Relaxed surfaces of La3Lu2Al3O12 (Ia-3d)

Miller indices refer to the conventional cell with roughly a = 12.8 Å. A slab's termination, or an adsorbate's site, needn't be the most stable one. Unless it was free, the lattice is the bulk crystal's, which may come from another functional.

A (100) slab with AlLa5Lu2O12 beyond the crystal's formula (Al22La26Lu16O96), relaxed in r2SCAN:
160
Lattice="12.9013 0 0 0 12.9013 0 0 0 28.5413" pbc="T T F"
La 6.451 3.225 8.025
La 0 9.676 8.025
O 4.213 2.676 8.299
O 8.688 3.775 8.299
O 2.237 9.126 8.299
O 10.664 10.226 8.299
O 2.148 0.394 8.811
O 10.754 6.057 8.811
O 4.303 6.844 8.811
O 8.598 12.508 8.811
O 12.007 1.879 9.209
O 0.894 4.572 9.209
O 7.345 8.329 9.209
O 5.556 11.023 9.209
Al 3.346 1.576 9.42
La 9.736 1.658 9.447
La 3.165 4.793 9.447
Al 9.555 4.874 9.42
Al 3.105 8.027 9.42
La 9.616 8.109 9.447
La 3.285 11.243 9.447
Al 9.797 11.325 9.42
Lu 0.148 0.121 9.598
Lu 12.754 6.329 9.598
Lu 6.303 6.572 9.598
Lu 6.598 12.78 9.598
O 7.044 2.034 9.854
O 5.858 4.417 9.854
O 12.308 8.484 9.854
O 0.593 10.868 9.854
O 4.51 0.455 10.161
O 8.391 5.996 10.161
O 1.94 6.905 10.161
O 10.961 12.446 10.161
O 2.6 2.721 10.588
O 10.301 3.73 10.588
O 3.85 9.171 10.588
O 9.051 10.181 10.588
La 0 3.225 10.891
La 6.451 9.676 10.891
Al 6.451 3.225 11.08
Al 0 9.676 11.08
O 0.534 0.699 11.532
O 12.367 5.751 11.532
O 5.916 7.15 11.532
O 6.985 12.202 11.532
O 9.222 1.204 11.946
O 3.679 5.247 11.946
O 10.13 7.654 11.946
O 2.771 11.698 11.946
O 5.272 2.543 12.208
O 7.63 3.908 12.208
O 1.179 8.993 12.208
O 11.722 10.359 12.208
Lu 3.197 3.195 12.646
Lu 9.705 3.256 12.646
Lu 3.254 9.645 12.646
Lu 9.647 9.707 12.646
Al 8.104 0.031 12.708
La 11.302 0.025 12.651
La 1.599 6.425 12.651
Al 4.797 6.42 12.708
La 8.05 6.476 12.651
Al 11.248 6.481 12.708
Al 1.653 12.871 12.708
La 4.852 12.876 12.651
O 11.721 2.531 13.105
O 1.18 3.919 13.105
O 7.63 8.982 13.105
O 5.271 10.37 13.105
O 2.801 1.154 13.372
O 10.1 5.296 13.372
O 3.65 7.605 13.372
O 9.252 11.747 13.372
O 6.913 0.698 13.852
O 5.988 5.752 13.852
O 12.439 7.149 13.852
O 0.462 12.203 13.852
Al 0 3.225 14.271
La 6.451 3.225 14.271
La 0 9.676 14.271
Al 6.451 9.676 14.271
O 8.978 2.763 14.689
O 3.923 3.688 14.689
O 10.374 9.214 14.689
O 2.527 10.138 14.689
O 10.83 0.424 15.169
O 2.071 6.026 15.169
O 8.522 6.875 15.169
O 4.38 12.477 15.169
O 0.694 2.046 15.437
O 12.207 4.405 15.437
O 5.757 8.496 15.437
O 7.145 10.856 15.437
Al 9.645 1.572 15.834
Al 3.256 4.879 15.834
Al 9.707 8.023 15.834
Al 3.195 11.329 15.834
Lu 12.871 0.029 15.895
La 3.2 1.626 15.89
La 9.701 4.824 15.89
Lu 0.031 6.422 15.895
Lu 6.481 6.479 15.895
La 3.251 8.077 15.89
La 9.651 11.275 15.89
Lu 6.42 12.873 15.895
O 5.768 2.046 16.333
O 7.133 4.404 16.333
O 0.683 8.497 16.333
O 12.219 10.855 16.333
O 8.472 0.454 16.595
O 4.429 5.997 16.595
O 10.88 6.905 16.595
O 2.022 12.447 16.595
O 10.375 2.691 17.009
O 2.526 3.76 17.009
O 8.977 9.142 17.009
O 3.925 10.21 17.009
Al 6.451 3.225 17.461
Al 0 9.676 17.461
La 0 3.225 17.651
La 6.451 9.676 17.651
O 12.397 0.625 17.953
O 0.505 5.826 17.953
O 6.955 7.076 17.953
O 5.946 12.276 17.953
O 3.68 1.285 18.381
O 9.221 5.166 18.381
O 2.771 7.736 18.381
O 10.131 11.616 18.381
O 7.642 2.632 18.688
O 5.259 3.818 18.688
O 11.71 9.083 18.688
O 1.192 10.269 18.688
Lu 9.797 3.078 18.944
Lu 3.104 3.373 18.944
Lu 9.555 9.528 18.944
Lu 3.347 9.824 18.944
La 1.567 0.06 19.095
Al 4.802 0.121 19.122
Al 8.1 6.33 19.122
La 11.334 6.391 19.095
La 4.883 6.511 19.095
Al 1.649 6.571 19.122
La 8.018 12.841 19.095
Al 11.252 12.781 19.122
O 1.347 2.331 19.332
O 11.555 4.12 19.332
O 5.104 8.782 19.332
O 7.797 10.57 19.332
O 10.07 1.078 19.73
O 2.832 5.373 19.73
O 9.282 7.528 19.73
O 3.619 11.824 19.73
O 5.901 0.988 20.242
O 7 5.462 20.242
O 0.55 7.439 20.242
O 12.352 11.913 20.242
La 6.451 3.225 20.516
La 0 9.676 20.516

A (100) slab with Al2La12Lu4O26 beyond the crystal's formula (Al44La54Lu32O194, net moment 2 μB), relaxed in r2SCAN:
324
Lattice="18.2452 0 0 0 18.2452 0 0 0 31.7666" pbc="T T F"
La 11.94 13.097 8.993
O 13.92 14.23 9.102
La 15.746 15.768 9.511
La 15.975 6.825 9.633
La 6.872 6.87 9.64
La 6.803 15.99 9.598
O 8.056 4.91 9.942
O 17.94 5.703 9.898
O 14.017 8.136 9.896
O 5.658 8.82 9.905
O 17.183 13.943 9.943
O 8.891 14.561 9.88
O 4.874 17.239 9.914
O 14.673 17.901 9.883
O 14.886 2.755 10.412
O 2.772 5.807 10.427
O 10.944 7.939 10.374
O 17.022 10.872 10.414
O 5.777 11.874 10.436
O 1.795 17.033 10.416
O 7.901 1.844 10.463
O 12.918 11.899 10.534
O 11.725 14.652 10.541
O 9.963 11.193 10.663
O 11.083 0.648 10.824
O 0.661 1.957 10.812
O 3.874 2.618 10.824
O 11.707 3.887 10.837
O 1.995 9.814 10.816
O 2.595 13.027 10.793
Al 14.896 1.049 10.987
Al 1.088 5.812 11.029
Al 12.616 7.925 11.002
Al 5.827 10.202 11.028
Al 17.052 12.553 11.03
La 1.111 14.786 11.015
Al 3.477 17.033 11.017
Lu 9.064 0.15 11.12
La 5.65 1.147 11.051
La 17.154 3.38 11.067
Al 7.879 3.514 11.061
La 10.277 5.667 11.07
La 3.441 8.05 11.067
La 14.831 10.216 11.088
La 7.974 12.567 11.087
Lu 4.588 13.575 11.089
La 12.536 17.164 11.059
Lu 13.689 4.368 11.212
Lu 4.387 4.588 11.22
Lu 9.377 9.199 11.16
Lu 0.031 9.283 11.208
Al 10.071 14.892 11.168
Lu 0.132 18.199 11.169
Lu 13.82 13.771 11.301
O 17.215 16.361 11.393
O 15.537 5.589 11.458
O 5.613 6.443 11.466
O 8.143 7.347 11.459
O 16.378 8.12 11.463
O 6.489 14.685 11.524
O 7.228 17.234 11.522
O 14.677 15.659 11.593
O 16.507 1.048 11.746
O 12.654 6.305 11.732
O 7.485 10.202 11.719
O 6.263 3.549 11.799
O 1.064 7.422 11.789
O 15.437 12.525 11.835
O 3.521 15.419 11.76
O 10.152 16.519 11.785
O 3.752 0.114 12.206
O 13.568 0.762 12.18
O 9.224 3.801 12.215
O 0.778 4.477 12.184
O 12.892 9.301 12.158
O 4.514 9.904 12.212
O 0.122 12.849 12.2
O 9.853 13.549 12.31
La 2.275 2.253 12.472
La 11.352 2.262 12.486
La 2.332 11.446 12.46
La 11.39 11.526 12.581
Al 15.962 6.845 12.691
Al 6.877 6.886 12.686
Al 6.838 15.97 12.716
Al 16.028 16.037 12.687
O 0.832 0.105 13.117
O 9.226 0.855 13.098
O 13.561 3.697 13.148
O 3.684 4.453 13.147
O 10.025 9.306 13.115
O 0.119 9.979 13.136
O 4.459 12.842 13.063
O 12.836 13.537 13.168
O 10.239 6.343 13.539
O 1.104 15.444 13.541
O 6.304 1.131 13.565
O 16.489 3.46 13.557
O 3.458 7.377 13.566
O 15.438 10.21 13.563
O 7.375 12.548 13.575
O 12.564 16.485 13.566
O 7.216 5.571 13.818
O 17.274 6.5 13.82
O 14.641 7.205 13.81
O 6.504 8.194 13.822
O 16.326 14.672 13.804
O 5.517 16.336 13.842
O 8.158 15.618 13.856
O 15.654 17.326 13.85
Lu 0.046 4.563 14.249
Lu 0.011 13.66 14.224
La 3.433 14.828 14.196
Lu 4.515 0.021 14.259
Lu 13.681 0.042 14.254
La 17.132 1.148 14.264
Al 7.94 1.161 14.289
La 5.67 3.415 14.263
Al 14.869 3.418 14.322
Lu 9.124 4.541 14.265
La 12.528 5.67 14.267
Al 3.414 5.756 14.321
La 1.16 8.019 14.269
Al 10.277 7.969 14.286
Lu 13.633 9.122 14.253
Lu 4.557 9.168 14.27
La 7.992 10.271 14.262
Al 17.065 10.261 14.309
Al 5.732 12.539 14.267
Al 12.53 14.865 14.334
Al 1.144 17.063 14.306
La 10.26 17.14 14.264
La 14.792 12.521 14.351
Lu 9.119 13.69 14.351
O 11.743 0.974 14.707
O 3.604 1.957 14.719
O 0.955 2.63 14.711
O 11.063 3.627 14.721
O 2.619 10.075 14.711
O 12.724 11.069 14.723
O 10.098 11.749 14.72
O 1.946 12.73 14.694
O 14.84 1.77 14.983
O 7.965 2.813 14.965
O 1.763 5.736 14.99
O 11.919 7.974 14.962
O 5.706 10.902 14.981
O 17.087 11.915 14.975
O 10.881 14.843 14.996
O 2.792 17.096 14.971
O 8.967 8.326 15.438
O 5.39 13.86 15.402
O 14.503 4.738 15.466
O 4.734 5.404 15.463
O 17.435 8.968 15.478
O 13.849 14.494 15.482
O 18.092 17.427 15.473
O 8.309 18.107 15.456
Al 2.278 2.294 15.883
Al 11.406 2.294 15.883
La 6.842 6.845 15.883
La 15.965 6.842 15.883
Al 2.279 11.409 15.855
Al 11.405 11.409 15.912
La 6.842 16.022 15.883
La 15.965 15.972 15.883
O 17.427 4.738 16.3
O 8.95 5.404 16.303
O 4.716 8.326 16.328
O 14.494 8.968 16.288
O 18.08 14.494 16.285
O 13.837 17.427 16.293
O 5.375 18.107 16.311
O 8.294 13.86 16.364
O 17.089 1.77 16.784
O 5.719 2.813 16.802
O 11.921 5.736 16.777
O 1.765 7.974 16.805
O 7.978 10.902 16.785
O 14.842 11.915 16.792
O 2.803 14.843 16.77
O 10.892 17.096 16.796
O 10.08 1.957 17.047
O 2.621 3.627 17.046
O 0.96 11.069 17.044
O 3.586 11.749 17.046
O 1.941 0.974 17.06
O 12.728 2.63 17.055
O 11.065 10.075 17.056
O 11.738 12.73 17.073
Al 17.06 3.418 17.445
Al 10.27 5.756 17.445
La 17.138 12.521 17.415
Lu 4.565 13.69 17.416
Al 1.154 14.865 17.433
Lu 0.003 0.042 17.513
Lu 9.169 0.021 17.507
La 14.798 1.148 17.503
Al 5.744 1.161 17.478
La 8.013 3.415 17.503
Lu 4.56 4.541 17.502
Lu 13.638 4.563 17.518
La 1.156 5.67 17.5
Al 3.407 7.969 17.481
La 12.524 8.019 17.498
Lu 0.051 9.122 17.514
Lu 9.127 9.168 17.497
La 5.692 10.271 17.504
Al 14.864 10.261 17.457
Al 7.952 12.539 17.499
Lu 13.673 13.66 17.542
La 3.424 17.14 17.503
Al 12.54 17.063 17.461
La 10.251 14.828 17.57
O 6.468 5.571 17.949
O 14.655 6.5 17.947
O 7.179 8.194 17.945
O 5.526 15.618 17.91
O 8.167 16.336 17.925
O 16.275 17.326 17.917
O 17.288 7.205 17.957
O 15.603 14.672 17.963
O 7.38 1.131 18.202
O 15.44 3.46 18.21
O 3.445 6.343 18.228
O 10.226 7.377 18.201
O 16.491 10.21 18.204
O 6.309 12.548 18.191
O 12.58 15.444 18.226
O 1.119 16.485 18.201
O 12.852 0.105 18.65
O 0.122 3.697 18.619
O 10 4.453 18.62
O 13.565 9.979 18.63
O 0.848 13.537 18.599
O 4.458 0.855 18.669
O 3.659 9.306 18.652
O 9.225 12.842 18.704
Al 15.967 6.845 19.075
Al 6.806 6.886 19.08
Al 6.846 15.97 19.051
Al 15.901 16.037 19.079
La 2.294 11.526 19.185
La 2.332 2.262 19.281
La 11.409 2.253 19.295
La 11.352 11.446 19.306
O 3.831 13.549 19.457
O 9.932 0.114 19.561
O 0.116 0.762 19.587
O 4.46 3.801 19.551
O 12.906 4.477 19.582
O 0.791 9.301 19.608
O 9.17 9.904 19.554
O 13.562 12.849 19.566
O 16.493 12.525 19.931
O 15.422 1.048 20.02
O 7.421 3.549 19.967
O 1.03 6.305 20.034
O 12.62 7.422 19.978
O 6.199 10.202 20.048
O 10.163 15.419 20.006
O 3.532 16.519 19.982
O 7.195 14.685 20.243
O 17.252 15.659 20.174
O 6.456 17.234 20.244
O 16.393 5.589 20.309
O 8.071 6.443 20.3
O 5.541 7.347 20.307
O 15.551 8.12 20.304
O 14.714 16.361 20.373
Lu 9.297 4.588 20.546
Lu 18.109 13.771 20.465
Lu 4.62 0.15 20.647
Lu 18.24 4.368 20.555
Lu 4.306 9.199 20.607
Lu 13.653 9.283 20.559
Al 3.613 14.892 20.599
Lu 13.552 18.199 20.597
La 8.034 1.147 20.715
La 14.775 3.38 20.699
Al 5.805 3.514 20.705
La 3.407 5.667 20.697
Al 12.596 5.812 20.737
La 10.243 8.05 20.699
Al 7.857 10.202 20.739
La 17.098 10.216 20.678
La 5.71 12.567 20.68
Al 14.877 12.553 20.736
Lu 9.096 13.575 20.677
Al 10.207 17.033 20.749
La 1.147 17.164 20.708
Al 17.033 1.049 20.779
Al 1.068 7.925 20.765
La 12.573 14.786 20.752
O 2.601 0.648 20.943
O 9.81 2.618 20.942
O 1.976 3.887 20.93
O 13.023 1.957 20.954
O 11.688 9.814 20.951
O 11.089 13.027 20.974
O 3.721 11.193 21.103
O 0.766 11.899 21.232
O 1.959 14.652 21.225
O 5.783 1.844 21.303
O 10.912 5.807 21.34
O 7.907 11.874 21.33
O 17.043 2.755 21.354
O 2.74 7.939 21.393
O 14.907 10.872 21.353
O 11.889 17.033 21.35
O 5.628 4.91 21.824
O 14.746 13.943 21.824
O 13.989 5.703 21.869
O 17.912 8.136 21.871
O 8.026 8.82 21.862
O 4.793 14.561 21.886
O 8.809 17.239 21.853
O 17.256 17.901 21.884
La 15.954 6.825 22.134
La 6.812 6.87 22.127
La 6.881 15.99 22.168
La 16.183 15.768 22.256
O 18.01 14.23 22.664
La 1.744 13.097 22.774

A (100) slab with Al2La8Lu4O20 beyond the crystal's formula (Al44La50Lu32O188, net moment 2 μB), relaxed in r2SCAN:
314
Lattice="18.2452 0 0 0 18.2452 0 0 0 28.5413" pbc="T T F"
La 6.842 6.842 8.026
La 15.965 6.842 7.971
La 6.842 15.965 8.021
O 8.042 4.877 8.309
O 17.975 5.585 8.301
O 13.954 8.099 8.301
O 5.642 8.807 8.309
O 8.795 14.749 8.298
O 4.889 17.18 8.298
O 7.904 1.8 8.814
O 14.897 2.829 8.85
O 2.788 5.793 8.799
O 10.896 7.891 8.799
O 17.032 10.855 8.85
O 5.78 11.884 8.814
O 11.857 14.865 8.834
O 1.827 17.064 8.834
O 11.098 0.675 9.228
O 0.611 1.905 9.205
O 3.856 2.584 9.201
O 11.72 3.91 9.218
O 1.964 9.774 9.218
O 9.828 11.1 9.201
O 13.072 11.779 9.205
O 2.586 13.009 9.228
La 17.245 3.496 9.346
La 14.684 10.187 9.346
La 5.645 1.162 9.442
Al 7.879 3.482 9.422
Al 1.114 5.787 9.413
Al 12.57 7.897 9.413
Al 5.805 10.202 9.422
La 8.039 12.522 9.442
Al 10.178 14.897 9.419
Al 3.506 17.032 9.419
Lu 13.703 4.532 9.506
La 10.249 5.647 9.453
La 3.435 8.037 9.453
Lu 18.226 9.152 9.506
Lu 13.627 13.814 9.536
La 1.212 14.882 9.544
La 12.472 17.047 9.544
Lu 0.057 18.115 9.536
Lu 9.115 0.19 9.599
Lu 4.368 4.56 9.605
Lu 9.316 9.124 9.605
Lu 4.569 13.494 9.599
Al 14.889 1.523 9.937
O 15.599 5.576 9.911
O 5.583 6.407 9.855
O 8.101 7.277 9.855
O 16.331 8.108 9.911
Al 17.04 12.161 9.937
O 6.407 14.707 9.851
O 14.552 15.738 9.917
O 17.377 16.191 9.917
O 7.277 17.222 9.851
O 16.477 0.991 10.209
O 6.257 3.505 10.151
O 12.613 6.31 10.198
O 1.071 7.374 10.198
O 7.427 10.179 10.151
O 15.452 12.693 10.209
O 3.514 15.408 10.16
O 10.17 16.521 10.16
O 3.79 0.102 10.596
O 13.536 0.752 10.605
O 9.21 3.762 10.595
O 0.823 4.442 10.576
O 12.86 9.242 10.576
O 4.474 9.921 10.595
O 0.148 12.932 10.605
O 9.894 13.582 10.596
La 2.242 2.199 10.841
La 11.442 11.485 10.841
La 11.4 2.309 10.869
La 2.284 11.375 10.869
Al 15.965 15.965 10.974
Al 6.842 6.842 11.081
Al 15.965 6.842 11.102
Al 6.842 15.965 11.078
O 13.639 3.654 11.436
O 0.045 10.03 11.436
O 0.838 0.075 11.476
O 9.239 0.874 11.535
O 3.685 4.438 11.536
O 9.999 9.246 11.536
O 4.445 12.81 11.535
O 12.846 13.609 11.476
O 6.319 1.119 11.939
O 16.507 3.414 11.922
O 15.422 10.27 11.922
O 7.365 12.565 11.939
O 10.233 6.312 11.953
O 3.451 7.372 11.953
O 1.173 15.417 11.976
O 12.511 16.512 11.976
O 7.198 5.527 12.209
O 17.286 6.485 12.241
O 14.643 7.199 12.241
O 6.486 8.157 12.209
O 16.307 14.652 12.213
O 8.155 15.614 12.21
O 5.529 16.315 12.21
O 15.622 17.277 12.213
Lu 4.537 0.01 12.646
Lu 0.045 4.544 12.634
La 12.548 5.674 12.646
La 1.136 8.01 12.646
Lu 13.639 9.14 12.634
Lu 9.147 13.674 12.646
La 17.16 1.126 12.664
Al 7.932 1.159 12.706
La 5.663 3.415 12.652
Al 14.889 3.416 12.687
Lu 9.127 4.523 12.653
Al 3.406 5.748 12.705
Al 10.278 7.936 12.705
Lu 4.557 9.161 12.653
La 8.021 10.269 12.652
Al 17.04 10.268 12.687
Al 5.752 12.524 12.706
La 14.769 12.558 12.664
Lu 0.002 13.695 12.693
La 3.436 14.783 12.679
Al 12.514 14.871 12.68
Al 1.17 17.058 12.68
La 10.248 17.146 12.679
Lu 13.682 18.234 12.693
O 11.748 0.955 13.104
O 3.608 1.934 13.107
O 0.954 2.599 13.097
O 11.08 3.609 13.101
O 2.604 10.075 13.101
O 12.73 11.085 13.097
O 10.076 11.75 13.107
O 1.935 12.729 13.104
O 14.848 1.75 13.326
O 17.081 11.934 13.326
O 7.96 2.804 13.376
O 1.754 5.728 13.367
O 11.93 7.956 13.367
O 5.724 10.88 13.376
O 10.872 14.835 13.365
O 2.812 17.094 13.365
O 14.495 4.701 13.845
O 17.434 8.983 13.845
O 13.819 14.52 13.839
O 18.11 17.409 13.839
O 4.722 5.383 13.851
O 8.962 8.301 13.851
O 5.398 13.841 13.854
O 8.286 18.088 13.854
Al 2.28 2.276 14.269
Al 11.404 2.276 14.272
La 6.842 6.842 14.271
La 15.965 6.842 14.271
Al 2.28 11.407 14.272
Al 11.404 11.407 14.269
La 6.842 15.965 14.271
La 15.965 15.965 14.271
O 17.434 4.701 14.696
O 8.962 5.383 14.691
O 4.722 8.301 14.691
O 14.495 8.983 14.696
O 8.286 13.841 14.687
O 18.11 14.52 14.702
O 13.819 17.409 14.702
O 5.398 18.088 14.687
O 17.081 1.75 15.215
O 5.724 2.804 15.165
O 11.93 5.728 15.174
O 1.754 7.956 15.174
O 7.96 10.88 15.165
O 14.848 11.934 15.215
O 2.812 14.835 15.177
O 10.872 17.094 15.177
O 1.935 0.955 15.437
O 10.076 1.934 15.434
O 12.73 2.599 15.445
O 2.604 3.609 15.441
O 11.08 10.075 15.441
O 0.954 11.085 15.445
O 3.608 11.75 15.434
O 11.748 12.729 15.437
Al 5.752 1.159 15.835
Al 10.278 5.748 15.836
Al 3.406 7.936 15.836
Al 7.932 12.524 15.835
Lu 13.682 13.695 15.848
Lu 0.002 18.234 15.848
Lu 9.147 0.01 15.895
La 14.769 1.126 15.877
La 8.021 3.415 15.889
Al 17.04 3.416 15.854
Lu 4.557 4.523 15.888
Lu 13.639 4.544 15.908
La 1.136 5.674 15.896
La 12.548 8.01 15.896
Lu 0.045 9.14 15.908
Lu 9.127 9.161 15.888
La 5.663 10.269 15.889
Al 14.889 10.268 15.854
La 17.16 12.558 15.877
Lu 4.537 13.674 15.895
La 10.248 14.783 15.862
Al 1.17 14.871 15.861
La 3.436 17.146 15.862
Al 12.514 17.058 15.861
O 6.486 5.527 16.333
O 14.643 6.485 16.301
O 17.286 7.199 16.301
O 7.198 8.157 16.333
O 15.622 14.652 16.329
O 5.529 15.614 16.331
O 8.155 16.315 16.331
O 16.307 17.277 16.329
O 7.365 1.119 16.602
O 15.422 3.414 16.619
O 3.451 6.312 16.588
O 10.233 7.372 16.588
O 16.507 10.27 16.619
O 6.319 12.565 16.602
O 12.511 15.417 16.565
O 1.173 16.512 16.565
O 4.445 0.874 17.007
O 9.999 4.438 17.005
O 3.685 9.246 17.005
O 9.239 12.81 17.007
O 12.846 0.075 17.065
O 0.045 3.654 17.105
O 13.639 10.03 17.105
O 0.838 13.609 17.065
Al 15.965 6.842 17.44
Al 6.842 6.842 17.46
Al 6.842 15.965 17.463
Al 15.965 15.965 17.567
La 11.442 2.199 17.7
La 2.284 2.309 17.672
La 11.4 11.375 17.672
La 2.242 11.485 17.7
O 9.894 0.102 17.945
O 0.148 0.752 17.937
O 4.474 3.762 17.947
O 9.21 9.921 17.947
O 13.536 12.932 17.937
O 3.79 13.582 17.945
O 12.86 4.442 17.966
O 0.823 9.242 17.966
O 15.452 0.991 18.332
O 1.071 6.31 18.343
O 12.613 7.374 18.343
O 16.477 12.693 18.332
O 7.427 3.505 18.39
O 6.257 10.179 18.39
O 10.17 15.408 18.381
O 3.514 16.521 18.381
Al 17.04 1.523 18.604
O 16.331 5.576 18.63
O 15.599 8.108 18.63
Al 14.889 12.161 18.604
O 17.377 15.738 18.624
O 14.552 16.191 18.624
O 8.101 6.407 18.687
O 5.583 7.277 18.687
O 7.277 14.707 18.69
O 6.407 17.222 18.69
Lu 4.569 0.19 18.942
Lu 9.316 4.56 18.936
Lu 4.368 9.124 18.936
Lu 9.115 13.494 18.942
Lu 18.226 4.532 19.035
Lu 13.703 9.152 19.035
Lu 0.057 13.814 19.005
La 12.472 14.882 18.997
La 1.212 17.047 18.997
Lu 13.627 18.115 19.005
La 8.039 1.162 19.099
Al 5.805 3.482 19.119
La 3.435 5.647 19.088
Al 12.57 5.787 19.129
Al 1.114 7.897 19.129
La 10.249 8.037 19.088
Al 7.879 10.202 19.119
La 5.645 12.522 19.099
Al 3.506 14.897 19.122
Al 10.178 17.032 19.122
La 14.684 3.496 19.195
La 17.245 10.187 19.195
O 2.586 0.675 19.313
O 13.072 1.905 19.337
O 9.828 2.584 19.34
O 1.964 3.91 19.323
O 11.72 9.774 19.323
O 3.856 11.1 19.34
O 0.611 11.779 19.337
O 11.098 13.009 19.313
O 5.78 1.8 19.728
O 17.032 2.829 19.692
O 10.896 5.793 19.742
O 2.788 7.891 19.742
O 14.897 10.855 19.692
O 7.904 11.884 19.728
O 1.827 14.865 19.707
O 11.857 17.064 19.707
O 5.642 4.877 20.233
O 13.954 5.585 20.24
O 17.975 8.099 20.24
O 8.042 8.807 20.233
O 4.889 14.749 20.243
O 8.795 17.18 20.243
La 6.842 6.842 20.516
La 6.842 15.965 20.521
La 15.965 6.842 20.57
